Relaxed structures: Im-3m Na(110) on I4/mmm Pa(110)

8 cells of Na(110) on 11 of Pa(110), with [001] along [1-12]; the film is strained by +1.9% and −4.1% in the plane and +0.6% along its normal. The learned potential PET-MAD placed the film on the substrate, for up to three pairs of terminations. DFT then relaxed up to 6 Å on each side of the interface, with the rest of the substrate held and the rest of the film rigid, and the same atoms of each slab alone.

The interface (Na32Pa55), relaxed in r2SCAN+rVV10:
87
Lattice="6.3606 5.531 0 -7.9508 8.2966 0 0 0 36" pbc="T T F"
Pa -1.589 2.764 6.526
Pa 1.591 2.764 6.526
Pa -3.179 5.53 6.526
Pa 0.001 5.53 6.526
Pa 3.182 5.53 6.526
Pa -7.95 8.295 6.526
Pa -4.769 8.295 6.526
Pa -1.589 8.295 6.526
Pa 1.591 8.295 6.526
Pa -3.179 11.061 6.526
Pa 0.001 11.061 6.526
Pa 0.001 2.76 9.289
Pa -4.769 5.526 9.289
Pa -1.589 5.526 9.289
Pa 1.591 5.526 9.289
Pa 4.771 5.526 9.289
Pa -6.36 8.291 9.289
Pa -3.179 8.291 9.289
Pa 0.001 8.291 9.289
Pa 3.181 8.291 9.289
Pa -4.769 11.057 9.289
Pa -1.589 11.057 9.289
Pa 0 0 12.05
Pa -1.59 2.765 12.05
Pa 1.59 2.765 12.05
Pa -3.18 5.531 12.05
Pa 0 5.531 12.05
Pa 3.18 5.531 12.05
Pa -4.771 8.297 12.05
Pa -1.59 8.297 12.05
Pa 1.59 8.297 12.05
Pa -3.18 11.062 12.05
Pa 0 11.062 12.05
Pa 0.011 2.775 14.832
Pa 3.191 2.779 14.82
Pa -4.761 5.541 14.809
Pa -1.579 5.545 14.799
Pa 1.599 5.546 14.799
Pa 4.78 5.547 14.807
Pa -6.353 8.311 14.806
Pa -3.174 8.313 14.811
Pa 0.009 8.313 14.815
Pa 3.191 8.309 14.822
Pa -1.58 11.069 14.823
Pa -3.153 5.508 17.517
Pa 0.023 5.527 17.512
Pa 3.189 5.512 17.52
Pa -4.79 8.252 17.544
Pa -1.602 13.784 17.525
Pa -1.572 2.749 17.588
Pa 1.597 2.74 17.584
Pa -1.597 8.273 17.558
Pa 1.602 8.282 17.576
Pa -3.182 11.012 17.583
Pa 0.013 11.013 17.555
Na 0.382 1.285 20.81
Na 3.156 3.986 20.794
Na -0.486 4.662 20.824
Na -4.097 5.383 20.823
Na 3.143 7.434 20.806
Na -0.367 8.166 20.832
Na -3.913 8.89 20.84
Na -1.253 11.667 20.805
Na 1.815 2.598 23.947
Na 4.951 5.352 23.864
Na 1.371 6.047 23.87
Na -2.205 6.732 23.869
Na -5.777 7.442 23.871
Na -1.78 3.268 23.956
Na 1.013 9.507 23.97
Na -2.549 10.198 23.963
Na 0.211 1.194 26.961
Na 3.391 3.96 26.961
Na -0.187 4.651 26.961
Na -3.765 5.343 26.961
Na 2.993 7.417 26.961
Na -0.585 8.108 26.961
Na -4.162 8.8 26.961
Na -0.982 11.565 26.961
Na 1.801 2.581 29.934
Na -1.777 3.273 29.934
Na 4.981 5.347 29.934
Na 1.403 6.038 29.934
Na -2.174 6.729 29.934
Na -5.752 7.421 29.934
Na 1.006 9.495 29.934
Na -2.572 10.186 29.934

The strained slab of Im-3m Na(110) alone (Na32), relaxed in r2SCAN+rVV10:
32
Lattice="6.3606 5.531 0 -7.9508 8.2966 0 0 0 22.4" pbc="T T F"
Na 0.196 1.096 6.786
Na 3.377 3.862 6.786
Na -0.201 4.553 6.786
Na -3.779 5.245 6.786
Na 2.979 7.319 6.786
Na -0.599 8.01 6.786
Na -4.177 8.701 6.786
Na -0.996 11.467 6.786
Na 1.782 2.48 9.697
Na -1.796 3.171 9.697
Na 4.962 5.245 9.697
Na 1.384 5.937 9.697
Na -2.193 6.628 9.697
Na -5.771 7.319 9.697
Na 0.987 9.393 9.697
Na -2.591 10.085 9.697
Na 0.197 1.093 12.641
Na 3.377 3.859 12.641
Na -0.201 4.55 12.641
Na -3.779 5.242 12.641
Na 2.979 7.316 12.641
Na -0.599 8.007 12.641
Na -4.176 8.699 12.641
Na -0.996 11.464 12.641
Na 1.787 2.48 15.614
Na -1.791 3.172 15.614
Na 4.967 5.246 15.614
Na 1.389 5.937 15.614
Na -2.188 6.628 15.614
Na -5.766 7.32 15.614
Na 0.992 9.394 15.614
Na -2.586 10.085 15.614
